Relaxed crystal structures

Mg2AsN3 (Imm2), relaxed in r2SCAN:
{"group": "Imm2", "cell": {"a": 9.72, "b": 3.142, "c": 4.734}, "sites": [["As", "2a", 0, 0, 0], ["Mg", "4c", 0.3325, 0, 0.0285], ["N", "2b", 0, 0.5, 0.2377], ["N", "4c", 0.1521, 0, 0.8016]]}

Mg4GeN4 (P-1), relaxed in r2SCAN:
{"group": "P-1", "cell": {"a": 5.369, "b": 5.387, "c": 8.086, "alpha": 71.49, "beta": 84.8, "gamma": 69.24}, "sites": [["Mg", "2i", 0.2281, 0.3214, 0.2995], ["Mg", "2i", 0.2354, 0.5566, 0.9257], ["Mg", "2i", 0.2421, 0.9771, 0.0879], ["Mg", "2i", 0.2532, 0.7416, 0.5029], ["Ge", "2i", 0.2213, 0.1062, 0.7321], ["N", "2i", 0.0089, 0.9137, 0.6967], ["N", "2i", 0.0064, 0.3065, 0.8766], ["N", "2i", 0.3427, 0.3146, 0.5399], ["N", "2i", 0.4912, 0.809, 0.8874]]}
